Relaxed surfaces of TaSe3 (P21/m)

Miller indices refer to the conventional cell with roughly a = 10.1 Å, b = 3.5 Å, c = 10.8 Å, beta = 108.2°. A slab's termination, or an adsorbate's site, needn't be the most stable one. Unless it was free, the lattice is the bulk crystal's, which may come from another functional.

A (001) slab (24 Se and 8 Ta atoms), relaxed in r2SCAN+rVV10:
32
Lattice="3.5101 0 0 0 9.8945 0 0 0 33.3194" pbc="T T F"
Se 0.878 7.143 7.35
Se 0.878 0.372 7.976
Se 2.633 3.123 8.132
Ta 2.633 8.425 8.722
Ta 0.878 2.347 9.895
Se 2.633 4.251 10.437
Se 0.878 7.487 10.437
Se 2.633 0.514 10.675
Se 0.878 2.315 12.657
Se 0.878 8.436 12.878
Se 2.633 5.19 12.97
Ta 2.633 0.464 13.411
Ta 0.878 4.274 14.711
Se 0.878 9.611 15.179
Se 2.633 2.399 15.344
Se 2.633 5.937 15.785
Se 0.878 3.957 17.534
Se 0.878 7.496 17.976
Se 2.633 0.283 18.14
Ta 2.633 5.62 18.609
Ta 0.878 9.43 19.909
Se 0.878 4.705 20.35
Se 2.633 1.458 20.442
Se 2.633 7.579 20.662
Se 0.878 9.381 22.644
Se 2.633 2.408 22.883
Se 0.878 5.644 22.883
Ta 2.633 7.548 23.425
Ta 0.878 1.469 24.597
Se 0.878 6.772 25.188
Se 2.633 9.523 25.344
Se 2.633 2.751 25.97

A (100) slab (24 Se and 8 Ta atoms), relaxed in r2SCAN+rVV10:
32
Lattice="3.5101 0 0 0 10.5029 0 0 0 35.2845" pbc="T T F"
Se 0.878 8.382 7.812
Se 0.878 5.456 8.871
Ta 2.633 7.347 9.37
Se 0.878 3.351 10.418
Se 0.878 8.525 10.964
Se 2.633 5.965 11.781
Se 0.878 1.403 12.182
Ta 2.633 3.304 12.424
Ta 0.878 7.189 13.355
Se 2.633 9.093 13.634
Se 0.878 4.516 14.022
Se 2.633 1.958 14.817
Se 2.633 7.169 15.337
Ta 0.878 3.083 16.454
Se 0.878 0.305 16.932
Se 2.633 5.003 16.886
Se 2.633 2.516 18.352
Se 0.878 8.321 18.398
Ta 2.633 10.241 18.83
Se 0.878 6.155 19.947
Se 0.878 0.864 20.467
Se 2.633 8.808 21.262
Se 0.878 4.231 21.651
Ta 2.633 6.135 21.93
Ta 0.878 10.02 22.861
Se 2.633 1.418 23.103
Se 0.878 7.359 23.504
Se 2.633 4.799 24.32
Se 2.633 9.974 24.866
Ta 0.878 5.977 25.914
Se 2.633 7.868 26.414
Se 2.633 4.942 27.472

A (10-2) slab (24 Se and 8 Ta atoms), relaxed in r2SCAN+rVV10:
32
Lattice="3.5101 0 0 0 19.5804 0 0 0 27.797" pbc="T T F"
Se 0.878 0.92 7.615
Se 2.633 18.104 8.88
Se 0.878 3.128 9.011
Ta 2.633 1.205 9.513
Se 2.633 15.102 9.931
Ta 0.878 16.905 10.458
Se 0.878 5.175 10.664
Se 0.878 0.028 11.127
Se 2.633 2.57 11.915
Se 0.878 12.06 12.357
Se 2.633 17.007 12.396
Ta 2.633 5.266 12.633
Se 0.878 7.236 12.647
Ta 0.878 1.384 13.523
Se 2.633 9.686 13.605
Se 0.878 14.224 13.759
Se 2.633 19.058 14.038
Se 0.878 4.015 14.192
Ta 2.633 12.317 14.274
Se 2.633 6.465 15.15
Ta 0.878 8.435 15.164
Se 2.633 1.641 15.44
Se 0.878 16.274 15.401
Se 0.878 11.131 15.882
Se 2.633 13.673 16.67
Se 2.633 8.526 17.132
Ta 2.633 16.377 17.339
Se 0.878 18.18 17.866
Ta 0.878 12.496 18.284
Se 2.633 10.573 18.786
Se 0.878 15.177 18.917
Se 2.633 12.781 20.182

A (20-1) slab (36 Se and 12 Ta atoms), relaxed in r2SCAN+rVV10:
48
Lattice="3.5101 0 0 0 20.5092 0 0 0 31.7486" pbc="T T F"
Se 0.878 6.599 7.484
Se 0.878 9.697 7.843
Se 0.878 4.014 7.929
Se 0.878 1.489 8.638
Ta 2.633 8.073 8.77
Ta 2.633 3.086 9.703
Se 2.633 5.757 10.31
Se 0.878 8.415 10.724
Se 2.633 0.809 11.232
Se 0.878 3.46 11.672
Ta 0.878 6.152 12.266
Se 0.878 18.948 12.401
Se 0.878 16.096 12.499
Se 0.878 13.486 12.805
Ta 0.878 1.104 13.212
Se 2.633 7.737 13.356
Se 0.878 10.946 13.381
Ta 2.633 17.57 13.81
Se 2.633 5.255 14.034
Se 2.633 2.629 14.454
Ta 2.633 12.49 14.53
Se 2.633 20.26 14.667
Se 2.633 15.148 15.244
Se 0.878 17.786 15.784
Se 2.633 10.151 15.965
Se 0.878 12.789 16.504
Se 0.878 7.677 17.082
Ta 0.878 15.448 17.218
Se 0.878 4.8 17.295
Se 0.878 2.174 17.714
Ta 0.878 10.368 17.939
Se 2.633 16.992 18.368
Se 0.878 20.201 18.392
Ta 2.633 6.325 18.536
Se 2.633 14.451 18.944
Se 2.633 11.842 19.25
Se 2.633 8.99 19.348
Ta 2.633 1.276 19.483
Se 2.633 3.968 20.076
Se 0.878 6.619 20.516
Se 2.633 19.522 21.025
Se 0.878 1.671 21.438
Ta 0.878 4.342 22.046
Ta 0.878 19.865 22.979
Se 2.633 5.94 23.11
Se 2.633 3.415 23.82
Se 2.633 18.24 23.906
Se 2.633 0.83 24.264

A (11-1) slab (48 Se and 16 Ta atoms), relaxed in r2SCAN+rVV10:
64
Lattice="10.4987 0 0 6.5028 10.3279 0 0 0 28.9131" pbc="T T F"
Se 12.102 8.591 7.249
Se 6.949 8.024 7.352
Se 6.156 5.852 7.586
Se 5.432 2.067 8.088
Se 10.268 2.141 8.067
Se 9.734 5.949 8.586
Ta 11.022 8.089 9.2
Ta 7.329 6.926 9.593
Ta 9.659 3.642 9.682
Se 8.926 9.231 9.746
Se 7.296 4.194 10.281
Ta 5.43 2.172 10.384
Se 5.901 8.92 10.629
Se 4.935 6.664 10.79
Se 12.243 9.796 10.755
Se 4.006 4.118 11.161
Se 11.789 6.959 11.389
Se 3.305 1.33 11.576
Se 9.791 2.12 11.686
Se 11.012 4.557 11.665
Se 8.424 6.79 12.036
Ta 10.185 8.989 12.265
Se 6.809 2.023 12.596
Ta 8.559 4.137 12.776
Ta 6.092 7.692 12.948
Se 7.833 9.782 13.108
Ta 4.38 2.873 13.464
Se 6.207 5.023 13.578
Se 15.209 9.68 13.888
Se 4.713 0.174 14.126
Se 14.22 7.316 14.069
Se 13.414 4.82 14.395
Se 10.566 7.725 14.518
Se 2.265 2.043 14.787
Se 9.76 5.228 14.844
Se 8.77 2.864 15.025
Se 7.274 7.522 15.335
Ta 9.1 9.671 15.45
Se 5.648 2.763 15.805
Ta 7.389 4.852 15.965
Ta 15.42 8.407 16.137
Se 0.169 0.194 16.317
Ta 3.296 3.556 16.648
Se 5.057 5.754 16.877
Se 7.686 0.097 17.227
Se 12.968 7.988 17.248
Se 3.673 0.887 17.337
Se 12.19 5.586 17.524
Se 9.474 8.426 17.752
Se 8.546 5.881 18.123
Se 11.736 2.749 18.158
Se 7.58 3.625 18.284
Ta 1.549 0.044 18.529
Se 6.185 8.35 18.632
Se 4.555 3.314 19.167
Ta 14.32 8.902 19.232
Ta 6.152 5.619 19.32
Ta 12.957 4.456 19.713
Se 14.246 6.596 20.327
Se 1.546 0.15 20.825
Se 7.208 0.076 20.846
Se 7.325 6.692 21.327
Se 6.532 4.521 21.562
Se 11.878 3.954 21.664

A (21-2) slab (60 Se and 20 Ta atoms), relaxed in r2SCAN+rVV10 with the first 30 atoms held:
80
Lattice="12.2046 0 0 -5.5939 10.7653 0 0 0 28.1597" pbc="T T F"
Se 4.638 8.132 12.18
Ta 4.168 10.744 12.248
Se 6.562 5.344 12.264
Ta 7.432 7.827 12.443
Se 10.74 2.384 12.494
Se -5.336 10.416 12.531
Se 3.998 4.806 12.726
Se 8.207 2.061 12.772
Se 1.464 4.483 13.004
Se -0.258 7.216 12.968
Ta -0.821 9.805 13.056
Se 5.643 1.523 13.235
Ta 2.442 6.888 13.25
Se 1.972 9.5 13.319
Se 2.942 0.757 13.894
Se -2.942 8.399 14.265
Se 4.638 10.421 14.841
Ta 9.762 2.268 14.909
Se 6.562 7.632 14.925
Ta -4.773 10.116 15.104
Se 0.258 1.94 15.192
Se -1.464 4.673 15.155
Se 8.207 4.35 15.433
Se 3.998 7.095 15.388
Se -0.258 9.505 15.629
Ta 4.773 1.329 15.717
Se 1.464 6.772 15.665
Se 5.643 3.812 15.896
Ta 2.442 9.177 15.912
Se 7.566 1.023 15.98
Se 2.598 1.105 6.689
Se -0.776 2.925 7.186
Se 3.648 8.499 7.253
Se 2.027 5.047 7.785
Se 0.223 7.789 7.917
Ta 1.53 2.652 8.006
Ta -0.696 5.312 8.078
Se 8.897 4.732 8.182
Se -2.109 7.44 8.156
Se 6.378 3.12 9.431
Se 4.633 5.85 9.402
Ta 4.186 8.448 9.496
Se 6.849 8.035 9.657
Se 10.726 0.134 9.806
Ta 7.174 5.476 9.839
Se 4.015 2.638 9.88
Se 2.705 10.6 10.072
Se 1.31 2.193 10.424
Se -0.319 4.975 10.406
Ta -0.76 7.659 10.45
Ta 2.496 4.59 10.543
Se 2.016 7.217 10.618
Se 0.053 10.066 10.599
Se -2.685 9.233 11.254
Se -3.003 6.167 11.395
Se 3.003 2.988 16.764
Se -2.909 10.688 16.906
Se 10.189 1.938 17.542
Ta 9.708 4.566 17.616
Se 6.558 9.855 17.561
Ta 0.76 1.496 17.71
Se -1.31 6.962 17.736
Se 0.319 4.181 17.754
Se 3.906 9.321 18.088
Ta 5.03 3.68 18.32
Se 8.189 6.517 18.279
Se 1.479 9.021 18.353
Se 5.356 1.121 18.503
Ta 8.019 0.707 18.663
Se 5.827 6.035 18.729
Se 7.572 3.306 18.757
Se 2.109 1.716 20.004
Se 3.308 4.424 19.978
Ta 0.696 3.844 20.082
Se -0.223 1.367 20.242
Ta -1.53 6.504 20.154
Se -2.027 4.109 20.374
Se 8.556 0.657 20.907
Se 0.776 6.231 20.973
Se -2.598 8.051 21.471

A (012) slab (48 Se and 16 Ta atoms), relaxed in r2SCAN+rVV10:
64
Lattice="9.8945 0 0 -2.9947 12.273 0 0 0 26.3366" pbc="T T F"
Se 1.012 6.638 6.793
Se 7.601 7.835 7.252
Se 5.2 1.871 7.444
Se 7.736 4.168 7.566
Se 6.171 11.294 7.585
Se 4.539 5.654 8.263
Ta -0.536 6.155 8.41
Se 2.113 10.012 8.571
Se -0.154 3.57 8.713
Ta 7.307 9.709 8.801
Ta 4.394 0.094 8.887
Ta 5.579 3.866 9.329
Se -0.803 11.593 9.73
Se -0.599 8.308 9.974
Se 5.468 8.435 10.049
Se 1.287 5.551 10.273
Se 3.803 2.219 10.38
Se 7.429 5.664 10.407
Se 7.457 2.376 10.523
Se 2.889 12.088 10.852
Ta 1.267 9.927 11.039
Se 6.339 10.264 11.291
Ta -0.595 4.148 11.416
Se 2.278 7.574 11.547
Se 4.671 4.519 11.772
Ta 7.419 7.961 11.862
Se 0.252 1.73 11.974
Ta 5.626 2.17 12.328
Se -0.565 9.721 12.79
Se -0.643 6.437 12.942
Se 2.985 9.733 12.938
Se 5.545 6.609 13.107
Se 1.354 3.656 13.229
Se 3.915 0.532 13.399
Se 7.543 3.828 13.394
Se 7.465 0.544 13.547
Ta 1.274 8.095 14.009
Se 6.648 8.535 14.363
Ta -0.519 2.304 14.475
Se 2.228 5.747 14.565
Se 4.622 2.691 14.79
Ta 7.495 6.117 14.92
Se 0.561 0.001 15.046
Ta 5.633 0.339 15.297
Se 1.016 10.451 15.485
Se -0.557 7.889 15.814
Se -0.529 4.601 15.93
Se 3.097 8.047 15.957
Se 5.613 4.714 16.063
Se 1.432 1.83 16.288
Se 7.499 1.958 16.362
Se 4.708 10.945 16.606
Ta 1.321 6.399 17.007
Ta 2.506 10.172 17.45
Ta 9.487 0.557 17.535
Se 7.054 6.696 17.624
Se 4.787 0.253 17.765
Ta 7.436 4.111 17.926
Se 2.361 4.611 18.074
Se -0.836 6.098 18.771
Se -2.266 11.244 18.751
Se 1.7 8.394 18.893
Se 9.194 2.43 19.084
Se 5.887 3.627 19.544

A (012) slab (72 Se and 24 Ta atoms), relaxed in r2SCAN+rVV10:
96
Lattice="9.8945 0 0 -2.9947 12.273 0 0 0 32.0949" pbc="T T F"
Se 1.088 6.873 6.895
Se 5.378 1.865 7.436
Se 7.698 8.069 7.36
Se 7.846 4.38 7.557
Se 6.241 11.514 7.792
Se 4.652 5.71 8.118
Ta -0.469 6.368 8.5
Se -0.05 3.765 8.723
Se 2.035 10 8.715
Ta 4.439 0.101 8.832
Ta 7.354 9.883 8.972
Ta 5.666 3.955 9.262
Se -0.746 11.721 9.923
Se 5.497 8.553 10.143
Se 3.842 2.292 10.248
Se -0.578 8.467 10.17
Se 7.512 2.467 10.436
Se 1.333 5.734 10.364
Se 7.468 5.769 10.419
Se 3.007 12.126 10.724
Ta 1.246 10.164 11.293
Ta -0.57 4.232 11.41
Se 6.356 10.323 11.457
Se 4.679 4.536 11.679
Se 2.25 7.736 11.731
Se 0.335 1.809 11.858
Ta 7.418 7.989 11.967
Ta 5.606 2.11 12.209
Se 3.933 0.169 12.974
Se -0.629 6.446 13.036
Se -0.621 9.696 13.047
Se 5.507 6.541 13.073
Se 1.369 3.644 13.181
Se 7.486 0.569 13.298
Se 7.532 3.801 13.325
Se 2.963 9.879 13.263
Ta 1.26 8.131 14.216
Ta -0.516 2.206 14.343
Se 6.648 8.488 14.432
Se 4.627 2.503 14.602
Se 2.259 5.768 14.654
Se -2.683 12.042 14.767
Ta 7.4 6.06 14.877
Ta 5.586 0.092 15.024
Se 0.98 10.442 15.793
Se -0.622 4.454 15.898
Se 5.506 4.58 16.003
Se -0.59 7.68 16.007
Se 1.394 1.67 16.092
Se 4.495 10.843 16.087
Se 7.522 1.796 16.197
Se 2.926 8.081 16.302
Ta 1.314 6.158 17.071
Ta 9.394 0.19 17.217
Se 6.588 6.481 17.328
Se 4.641 0.482 17.441
Se 2.273 3.746 17.493
Se 7.152 10.034 17.663
Ta 7.416 4.044 17.752
Ta 2.645 10.392 17.879
Se 9.262 2.449 18.77
Se -0.586 5.681 18.797
Se 0.943 8.644 18.831
Se 5.531 2.606 18.913
Se 4.526 8.827 19.048
Se -1.602 11.982 19.022
Se 2.967 6.08 19.121
Se 4.534 12.077 19.059
Ta 1.294 4.14 19.886
Ta 6.381 10.533 20.128
Se 6.565 4.441 20.237
Se 2.221 1.714 20.416
Se 1.656 10.787 20.363
Se 7.444 8.199 20.637
Ta 7.469 2.018 20.684
Ta 2.66 8.359 20.802
Se 0.898 6.397 21.371
Se 5.567 0.516 21.73
Se 9.326 0.481 21.675
Se -0.612 3.783 21.659
Se 3.058 3.958 21.847
Se 4.484 10.056 21.925
Se -1.592 9.97 21.952
Se 4.651 6.802 22.172
Ta 1.234 2.294 22.833
Ta 6.445 8.64 23.123
Ta 2.461 6.149 23.263
Se 6.949 2.485 23.372
Se 1.871 8.523 23.379
Ta 4.374 12.155 23.594
Se 2.248 0.54 23.977
Se 7.558 7.009 24.303
Se 8.949 1.87 24.538
Se 1.522 4.385 24.658
Se 6.101 10.454 24.735
Se 2.817 11.649 25.2
